Relaxed structures from a DFT study of CH2CH adsorbed on Si-terminated NbSi2(10-12)

They can include metastable forms and reference structures, such as a clean host or a free molecule. Learned potentials proposed many of the starting structures, and made any amorphous part.

A slab (C2H3Nb27Si60), relaxed in rev-vdW-DF2 with the first 45 atoms held:
92
Lattice="14.3393 0 0 -4.658 10.7008 0 0 0 22.5" pbc="T T F"
Si 10.837 1.617 6
Si 6.56 2.243 6.037
Si -0.275 5.184 6
Si 9.787 5.81 6.037
Si 2.952 8.751 6
Si -1.325 9.377 6.037
Si 13.782 0.504 6.487
Si 2.67 4.071 6.487
Si 5.897 7.638 6.487
Nb 8.364 0.541 6.881
Si 4.105 1.081 6.863
Nb 11.592 4.108 6.881
Si 7.332 4.648 6.863
Nb 0.479 7.674 6.881
Si 10.559 8.215 6.863
Nb 0.284 2.986 7.313
Nb 3.511 6.553 7.313
Nb 6.738 10.12 7.313
Nb 1.702 0.082 7.744
Nb 4.929 3.648 7.744
Nb 8.156 7.215 7.744
Si 9.119 3.031 7.763
Si -1.993 6.598 7.763
Si 1.234 10.165 7.763
Si 12.238 1.901 8.138
Si 1.126 5.468 8.138
Si 4.353 9.035 8.138
Si 6.803 2.023 8.588
Si 2.526 2.649 8.626
Si 10.03 5.59 8.588
Si 5.753 6.216 8.626
Si -1.082 9.157 8.588
Si 8.981 9.783 8.626
Si 9.748 0.911 9.076
Si -1.364 4.478 9.076
Si 1.863 8.045 9.076
Nb 4.331 0.947 9.47
Si 0.071 1.487 9.451
Nb 7.558 4.514 9.47
Si 3.298 5.054 9.451
Nb 10.785 8.081 9.47
Si 6.525 8.621 9.451
Nb 10.589 3.393 9.901
Nb -0.523 6.96 9.901
Nb 2.704 10.526 9.901
Nb 12.003 0.492 10.302
Nb 0.896 4.051 10.337
Si 8.315 6.989 10.319
Nb 4.123 7.625 10.308
Si -2.805 10.554 10.315
Si 5.088 3.424 10.351
Si 8.217 2.3 10.708
Si 11.449 5.87 10.711
Si 0.343 9.434 10.704
Si 2.782 2.423 11.147
Si 12.841 3.06 11.178
Si 1.734 6.633 11.2
Si 9.179 9.563 11.24
Si 4.944 10.184 11.158
Si 5.969 6.017 11.251
Si 5.692 1.323 11.714
Si 8.933 4.873 11.714
Si -2.181 8.445 11.706
Nb 0.31 1.368 12.049
Nb 6.775 8.53 12.033
Nb 3.558 4.921 12.089
Si 10.471 1.89 12.211
Si -0.67 5.477 12.177
Si 2.569 9.033 12.216
Nb 3.347 0.173 12.394
Nb 9.812 7.335 12.401
Nb 6.582 3.794 12.469
Si 12.273 0.253 12.937
Nb 7.963 0.895 12.861
Nb 11.195 4.451 12.874
Si 4.385 7.419 12.927
Nb 0.079 8.014 12.853
Si 1.22 3.742 13.005
Si 7.484 6.241 13.181
Si -3.705 9.741 13.199
Si 3.385 2.498 13.468
Si 12.852 2.637 13.578
Si 8.948 3.275 13.613
Si 1.571 6.081 13.601
Si -2.194 6.855 13.602
Si 5.031 9.842 13.565
Si 1.042 10.411 13.605
C 4.648 3.827 13.936
H 4.258 4.88 14.102
C 5.775 3.603 14.77
H 5.981 2.594 15.132
H 6.155 4.407 15.4

A slab (C2H3Nb27Si60), relaxed in rev-vdW-DF2 with the first 45 atoms held:
92
Lattice="14.3393 0 0 -4.658 10.7008 0 0 0 22.5" pbc="T T F"
Si 10.837 1.617 6
Si 6.56 2.243 6.037
Si -0.275 5.184 6
Si 9.787 5.81 6.037
Si 2.952 8.751 6
Si -1.325 9.377 6.037
Si 13.782 0.504 6.487
Si 2.67 4.071 6.487
Si 5.897 7.638 6.487
Nb 8.364 0.541 6.881
Si 4.105 1.081 6.863
Nb 11.592 4.108 6.881
Si 7.332 4.648 6.863
Nb 0.479 7.674 6.881
Si 10.559 8.215 6.863
Nb 0.284 2.986 7.313
Nb 3.511 6.553 7.313
Nb 6.738 10.12 7.313
Nb 1.702 0.082 7.744
Nb 4.929 3.648 7.744
Nb 8.156 7.215 7.744
Si 9.119 3.031 7.763
Si -1.993 6.598 7.763
Si 1.234 10.165 7.763
Si 12.238 1.901 8.138
Si 1.126 5.468 8.138
Si 4.353 9.035 8.138
Si 6.803 2.023 8.588
Si 2.526 2.649 8.626
Si 10.03 5.59 8.588
Si 5.753 6.216 8.626
Si -1.082 9.157 8.588
Si 8.981 9.783 8.626
Si 9.748 0.911 9.076
Si -1.364 4.478 9.076
Si 1.863 8.045 9.076
Nb 4.331 0.947 9.47
Si 0.071 1.487 9.451
Nb 7.558 4.514 9.47
Si 3.298 5.054 9.451
Nb 10.785 8.081 9.47
Si 6.525 8.621 9.451
Nb 10.589 3.393 9.901
Nb -0.523 6.96 9.901
Nb 2.704 10.526 9.901
Nb 12.004 0.487 10.308
Si 5.084 3.422 10.321
Nb 0.897 4.056 10.315
Si 8.31 6.986 10.332
Nb 4.117 7.623 10.311
Si -2.809 10.563 10.318
Si 8.217 2.303 10.713
Si 11.442 5.867 10.708
Si 0.321 9.459 10.696
Si 2.738 2.421 11.236
Si 12.835 3.061 11.191
Si 1.723 6.663 11.217
Si 9.185 9.556 11.247
Si 4.95 10.197 11.179
Si 5.953 5.994 11.258
Si 5.704 1.328 11.702
Si 8.933 4.892 11.716
Si -2.194 8.479 11.723
Nb 0.301 1.362 12.037
Nb 6.762 8.508 12.036
Nb 3.532 4.948 12.051
Si 10.455 1.89 12.206
Si -0.624 5.433 12.163
Si 2.561 9.035 12.182
Nb 3.346 0.203 12.404
Nb 6.579 3.767 12.409
Nb 9.808 7.346 12.437
Si 12.263 0.191 12.947
Nb 7.957 0.872 12.864
Si 1.149 3.695 12.945
Nb 11.194 4.427 12.855
Si 4.383 7.365 12.945
Nb 0.063 7.997 12.866
Si 4.196 2.636 13.207
Si 7.426 6.198 13.215
Si -3.716 9.771 13.225
Si -2.168 6.781 13.536
Si 12.74 2.525 13.582
Si 8.911 3.282 13.598
Si 1.618 5.933 13.585
Si 4.924 9.73 13.575
Si 1.015 10.445 13.588
C 0.904 7.103 14.802
C -0.541 7.072 15.082
H -0.936 6.068 15.322
H 1.532 7.78 15.389
H -0.895 7.814 15.809

A slab (C2H3Nb27Si60), relaxed in rev-vdW-DF2 with the first 45 atoms held:
92
Lattice="14.3393 0 0 -4.658 10.7008 0 0 0 22.5" pbc="T T F"
Si 10.837 1.617 6
Si 6.56 2.243 6.037
Si -0.275 5.184 6
Si 9.787 5.81 6.037
Si 2.952 8.751 6
Si -1.325 9.377 6.037
Si 13.782 0.504 6.487
Si 2.67 4.071 6.487
Si 5.897 7.638 6.487
Nb 8.364 0.541 6.881
Si 4.105 1.081 6.863
Nb 11.592 4.108 6.881
Si 7.332 4.648 6.863
Nb 0.479 7.674 6.881
Si 10.559 8.215 6.863
Nb 0.284 2.986 7.313
Nb 3.511 6.553 7.313
Nb 6.738 10.12 7.313
Nb 1.702 0.082 7.744
Nb 4.929 3.648 7.744
Nb 8.156 7.215 7.744
Si 9.119 3.031 7.763
Si -1.993 6.598 7.763
Si 1.234 10.165 7.763
Si 12.238 1.901 8.138
Si 1.126 5.468 8.138
Si 4.353 9.035 8.138
Si 6.803 2.023 8.588
Si 2.526 2.649 8.626
Si 10.03 5.59 8.588
Si 5.753 6.216 8.626
Si -1.082 9.157 8.588
Si 8.981 9.783 8.626
Si 9.748 0.911 9.076
Si -1.364 4.478 9.076
Si 1.863 8.045 9.076
Nb 4.331 0.947 9.47
Si 0.071 1.487 9.451
Nb 7.558 4.514 9.47
Si 3.298 5.054 9.451
Nb 10.785 8.081 9.47
Si 6.525 8.621 9.451
Nb 10.589 3.393 9.901
Nb -0.523 6.96 9.901
Nb 2.704 10.526 9.901
Nb 12.004 0.495 10.308
Si 5.07 3.426 10.313
Nb 0.891 4.06 10.309
Si 8.315 7.011 10.307
Nb 4.131 7.618 10.315
Si -2.799 10.565 10.318
Si 8.218 2.29 10.7
Si 11.455 5.864 10.711
Si 0.336 9.439 10.711
Si 12.836 3.072 11.179
Si 1.724 6.63 11.176
Si 4.952 10.184 11.177
Si 2.723 2.434 11.256
Si 5.972 5.998 11.297
Si 9.182 9.578 11.25
Si 5.707 1.333 11.701
Si 8.951 4.887 11.674
Si -2.165 8.476 11.694
Nb 0.308 1.387 12.042
Nb 3.542 4.947 12.035
Nb 6.766 8.52 12.035
Si 10.485 1.888 12.2
Si -0.668 5.458 12.202
Si 2.566 9.018 12.222
Nb 3.358 0.208 12.4
Nb 6.58 3.76 12.427
Nb 9.831 7.35 12.366
Nb 7.965 0.851 12.84
Si 12.279 0.215 12.95
Si 1.156 3.797 12.947
Nb 11.185 4.465 12.87
Nb 0.078 8.012 12.862
Si 4.374 7.353 12.956
Si 4.191 2.636 13.211
Si 7.514 6.311 13.249
Si -3.681 9.768 13.201
Si 12.808 2.61 13.571
Si 8.828 3.198 13.578
Si 1.695 6.161 13.575
Si -2.198 6.893 13.597
Si 4.917 9.72 13.583
Si 1.035 10.434 13.602
C 7.486 4.886 14.446
C 8.816 4.466 15.047
H 6.616 4.608 15.059
H 9.586 5.246 15.143
H 8.73 3.913 15.992

A slab (C2H3Nb27Si60), relaxed in rev-vdW-DF2 with the first 45 atoms held:
92
Lattice="14.3393 0 0 -4.658 10.7008 0 0 0 22.5" pbc="T T F"
Si 10.837 1.617 6
Si 6.56 2.243 6.037
Si -0.275 5.184 6
Si 9.787 5.81 6.037
Si 2.952 8.751 6
Si -1.325 9.377 6.037
Si 13.782 0.504 6.487
Si 2.67 4.071 6.487
Si 5.897 7.638 6.487
Nb 8.364 0.541 6.881
Si 4.105 1.081 6.863
Nb 11.592 4.108 6.881
Si 7.332 4.648 6.863
Nb 0.479 7.674 6.881
Si 10.559 8.215 6.863
Nb 0.284 2.986 7.313
Nb 3.511 6.553 7.313
Nb 6.738 10.12 7.313
Nb 1.702 0.082 7.744
Nb 4.929 3.648 7.744
Nb 8.156 7.215 7.744
Si 9.119 3.031 7.763
Si -1.993 6.598 7.763
Si 1.234 10.165 7.763
Si 12.238 1.901 8.138
Si 1.126 5.468 8.138
Si 4.353 9.035 8.138
Si 6.803 2.023 8.588
Si 2.526 2.649 8.626
Si 10.03 5.59 8.588
Si 5.753 6.216 8.626
Si -1.082 9.157 8.588
Si 8.981 9.783 8.626
Si 9.748 0.911 9.076
Si -1.364 4.478 9.076
Si 1.863 8.045 9.076
Nb 4.331 0.947 9.47
Si 0.071 1.487 9.451
Nb 7.558 4.514 9.47
Si 3.298 5.054 9.451
Nb 10.785 8.081 9.47
Si 6.525 8.621 9.451
Nb 10.589 3.393 9.901
Nb -0.523 6.96 9.901
Nb 2.704 10.526 9.901
Nb 12.007 0.496 10.313
Si 5.081 3.42 10.319
Nb 0.893 4.06 10.306
Si 8.313 6.992 10.32
Nb 4.119 7.63 10.313
Si -2.798 10.566 10.317
Si 8.222 2.288 10.702
Si 11.443 5.867 10.717
Si 0.333 9.439 10.709
Si 12.835 3.059 11.162
Si 5.952 5.997 11.216
Si 1.727 6.635 11.178
Si 4.953 10.208 11.19
Si 2.728 2.433 11.254
Si 9.173 9.574 11.266
Si 5.704 1.327 11.705
Si 8.945 4.887 11.73
Si -2.171 8.476 11.688
Nb 0.316 1.381 12.029
Nb 3.54 4.948 12.036
Nb 6.764 8.523 12.03
Si 10.438 1.916 12.215
Si -0.65 5.461 12.197
Si 2.57 9.018 12.209
Nb 3.352 0.207 12.405
Nb 6.565 3.783 12.407
Nb 9.811 7.343 12.392
Nb 7.954 0.854 12.839
Si 1.158 3.8 12.939
Nb 11.213 4.475 12.921
Nb 0.082 8.013 12.862
Si 12.254 0.249 12.955
Si 4.408 7.327 12.956
Si 4.211 2.64 13.204
Si 7.339 6.241 13.194
Si -3.671 9.763 13.205
Si 12.907 2.651 13.546
Si 8.784 3.195 13.645
Si 1.709 6.176 13.575
Si -2.167 6.894 13.578
Si 4.865 9.669 13.58
Si 1.025 10.428 13.596
C 9.96 3.845 14.915
H 9.511 5.962 14.983
C 10.228 5.17 15.221
H 10.565 3.081 15.418
H 10.974 5.435 15.976

A slab (C2H3Nb27Si60), relaxed in rev-vdW-DF2 with the first 45 atoms held:
92
Lattice="14.3393 0 0 -4.658 10.7008 0 0 0 22.5" pbc="T T F"
Si 10.837 1.617 6
Si 6.56 2.243 6.037
Si -0.275 5.184 6
Si 9.787 5.81 6.037
Si 2.952 8.751 6
Si -1.325 9.377 6.037
Si 13.782 0.504 6.487
Si 2.67 4.071 6.487
Si 5.897 7.638 6.487
Nb 8.364 0.541 6.881
Si 4.105 1.081 6.863
Nb 11.592 4.108 6.881
Si 7.332 4.648 6.863
Nb 0.479 7.674 6.881
Si 10.559 8.215 6.863
Nb 0.284 2.986 7.313
Nb 3.511 6.553 7.313
Nb 6.738 10.12 7.313
Nb 1.702 0.082 7.744
Nb 4.929 3.648 7.744
Nb 8.156 7.215 7.744
Si 9.119 3.031 7.763
Si -1.993 6.598 7.763
Si 1.234 10.165 7.763
Si 12.238 1.901 8.138
Si 1.126 5.468 8.138
Si 4.353 9.035 8.138
Si 6.803 2.023 8.588
Si 2.526 2.649 8.626
Si 10.03 5.59 8.588
Si 5.753 6.216 8.626
Si -1.082 9.157 8.588
Si 8.981 9.783 8.626
Si 9.748 0.911 9.076
Si -1.364 4.478 9.076
Si 1.863 8.045 9.076
Nb 4.331 0.947 9.47
Si 0.071 1.487 9.451
Nb 7.558 4.514 9.47
Si 3.298 5.054 9.451
Nb 10.785 8.081 9.47
Si 6.525 8.621 9.451
Nb 10.589 3.393 9.901
Nb -0.523 6.96 9.901
Nb 2.704 10.526 9.901
Nb 12.01 0.484 10.294
Si 5.085 3.423 10.336
Nb 0.895 4.057 10.311
Si 8.328 7.002 10.317
Nb 4.124 7.623 10.299
Si -2.801 10.557 10.319
Si 8.221 2.304 10.714
Si 11.447 5.866 10.712
Si 0.333 9.438 10.709
Si 2.728 2.425 11.234
Si 12.846 3.072 11.184
Si 1.719 6.64 11.183
Si 9.192 9.56 11.243
Si 4.946 10.192 11.165
Si 5.961 5.988 11.274
Si 5.702 1.339 11.726
Si -2.18 8.466 11.714
Si 8.887 4.915 11.771
Nb 0.313 1.377 12.04
Nb 3.524 4.952 12.033
Nb 6.753 8.528 12.017
Si 10.523 1.843 12.15
Si -0.64 5.456 12.213
Si 2.564 9.022 12.198
Nb 3.359 0.204 12.401
Nb 9.818 7.338 12.417
Nb 6.587 3.763 12.507
Si 12.299 0.204 12.935
Nb 7.973 0.861 12.86
Nb 11.186 4.441 12.857
Si 4.356 7.382 12.92
Nb 0.078 8.019 12.865
Si 1.178 3.779 12.953
Si 4.127 2.63 13.226
Si -3.701 9.766 13.22
Si 7.451 6.38 13.272
Si 8.963 3.181 13.545
Si 12.788 2.582 13.582
Si 1.665 6.144 13.577
Si -2.188 6.835 13.579
Si 4.963 9.751 13.572
Si 1.041 10.41 13.605
C 6.643 5.169 14.404
H 5.615 5.331 14.742
C 7.348 4.029 14.901
H 8.357 4.218 15.324
H 6.817 3.279 15.499
